Relaxed crystal structures

Y2MnSbO7 (Imma), relaxed in r2SCAN+U:
{"group": "Imma", "cell": {"a": 7.056, "b": 7.406, "c": 10.249}, "sites": [["Y", "4a", 0, 0, 0], ["Y", "4c", 0.25, 0.25, 0.25], ["Mn", "4d", 0.25, 0.25, 0.75], ["Sb", "4b", 0, 0, 0.5], ["O", "4e", 0, 0.25, 0.1228], ["O", "4e", 0, 0.25, 0.4236], ["O", "4e", 0, 0.25, 0.8296], ["O", "16j", 0.207, 0.0325, 0.6255]]}

Y2MnRuO7 (Imma), relaxed in r2SCAN+U:
{"group": "Imma", "cell": {"a": 7.096, "b": 7.103, "c": 10.068}, "sites": [["Y", "4a", 0, 0, 0], ["Y", "4c", 0.25, 0.25, 0.25], ["Mn", "4d", 0.25, 0.25, 0.75], ["Ru", "4b", 0, 0, 0.5], ["O", "4e", 0, 0.25, 0.1243], ["O", "4e", 0, 0.25, 0.411], ["O", "4e", 0, 0.25, 0.8272], ["O", "16j", 0.2091, 0.0452, 0.6255]]}

MnIn2CrO7 (C2/m), relaxed in r2SCAN+U:
{"group": "C2/m", "cell": {"a": 11.878, "b": 6.906, "c": 6.884, "beta": 124.61}, "sites": [["In", "2a", 0, 0, 0], ["In", "2c", 0, 0, 0.5], ["In", "4e", 0.25, 0.25, 0], ["Mn", "4f", 0.25, 0.25, 0.5], ["Cr", "2b", 0, 0.5, 0], ["Cr", "2d", 0, 0.5, 0.5], ["O", "4i", 0.1257, 0, 0.8718], ["O", "4i", 0.1683, 0, 0.4298], ["O", "4i", 0.4234, 0, 0.1692], ["O", "8j", 0.125, 0.2879, 0.17], ["O", "8j", 0.1271, 0.3004, 0.5853]]}

MnSc2CrO7 (C2/m), relaxed in r2SCAN+U:
{"group": "C2/m", "cell": {"a": 11.725, "b": 6.783, "c": 6.808, "beta": 124.91}, "sites": [["Sc", "2a", 0, 0, 0], ["Sc", "2c", 0, 0, 0.5], ["Sc", "4e", 0.25, 0.25, 0], ["Mn", "4f", 0.25, 0.25, 0.5], ["Cr", "2b", 0, 0.5, 0], ["Cr", "2d", 0, 0.5, 0.5], ["O", "4i", 0.1251, 0, 0.8726], ["O", "4i", 0.1645, 0, 0.4223], ["O", "4i", 0.4166, 0, 0.163], ["O", "8j", 0.1245, 0.2849, 0.1668], ["O", "8j", 0.1266, 0.2942, 0.5882]]}

MnSc2CrO7 (C2/m), relaxed in r2SCAN:
{"group": "C2/m", "cell": {"a": 11.715, "b": 6.78, "c": 6.797, "beta": 124.93}, "sites": [["Sc", "2a", 0, 0, 0], ["Sc", "2c", 0, 0, 0.5], ["Sc", "4e", 0.25, 0.25, 0], ["Mn", "4f", 0.25, 0.25, 0.5], ["Cr", "2b", 0, 0.5, 0], ["Cr", "2d", 0, 0.5, 0.5], ["O", "4i", 0.1251, 0, 0.8726], ["O", "4i", 0.1654, 0, 0.4231], ["O", "4i", 0.4171, 0, 0.164], ["O", "8j", 0.1248, 0.2852, 0.1672], ["O", "8j", 0.1265, 0.2944, 0.5871]]}

NiMnP2O7 (C2), relaxed in r2SCAN+U:
{"group": "C2", "cell": {"a": 6.536, "b": 8.377, "c": 4.506, "beta": 102.61}, "sites": [["Mn", "2b", 0, 0.308, 0.5], ["Ni", "2b", 0, 0.6862, 0.5], ["P", "4c", 0.2157, 0.0104, 0.9094], ["O", "2a", 0, 0.0532, 0], ["O", "4c", 0.3735, 0.0024, 0.2128], ["O", "4c", 0.2461, 0.1549, 0.7155], ["O", "4c", 0.2022, 0.8546, 0.7366]]}

CuMnP2O7 (C2), relaxed in r2SCAN+U:
{"group": "C2", "cell": {"a": 6.745, "b": 8.394, "c": 4.531, "beta": 106.5}, "sites": [["Mn", "2b", 0, 0.308, 0.5], ["Cu", "2b", 0, 0.6905, 0.5], ["P", "4c", 0.209, -0.0027, 0.908], ["O", "2a", 0, -0.0031, 0], ["O", "4c", 0.3784, 0.0032, 0.2166], ["O", "4c", 0.2142, 0.1439, 0.7184], ["O", "4c", 0.2147, 0.8432, 0.7307]]}

Lu2MnCrO7 (P41), relaxed in r2SCAN+U:
{"group": "P4_1", "cell": {"a": 6.953, "c": 9.828}, "sites": [["Lu", "4a", 0.0002, 0.2559, 0], ["Lu", "4a", 0.2518, 0.499, 0.7515], ["Mn", "4a", 0.2502, 0.5024, 0.2512], ["Cr", "4a", 0.0023, 0.7517, 0.0004], ["O", "4a", 0.0433, 0.4591, 0.3734], ["O", "4a", 0.0467, 0.0468, 0.3827], ["O", "4a", 0.0493, 0.5448, 0.1229], ["O", "4a", 0.248, 0.2487, 0.5817], ["O", "4a", 0.2479, 0.749, 0.6263], ["O", "4a", 0.2522, 0.7455, 0.9214], ["O", "4a", 0.455, 0.4582, 0.3766]]}

Lu2MnCrO7 (C2), relaxed in r2SCAN+U:
{"group": "C2", "cell": {"a": 11.882, "b": 7.15, "c": 6.89, "beta": 124.59}, "sites": [["Lu", "4c", 0.0009, 0, 0.2525], ["Lu", "4c", 0.2202, 0.6791, 0.2235], ["Mn", "4c", 0.0004, 0.4383, 0.7431], ["Cr", "4c", 0.2426, 0.6947, 0.7442], ["O", "2a", 0, 0.5394, 0], ["O", "2b", 0, 0.3298, 0.5], ["O", "4c", 0.1253, 0.6314, 0.4198], ["O", "4c", 0.1332, 0.2516, 0.9185], ["O", "4c", 0.1373, 0.2543, 0.3467], ["O", "4c", 0.1371, 0.6187, 0.8395], ["O", "4c", 0.1442, 0.9578, 0.1437], ["O", "4c", 0.1476, 0.9372, 0.648]]}
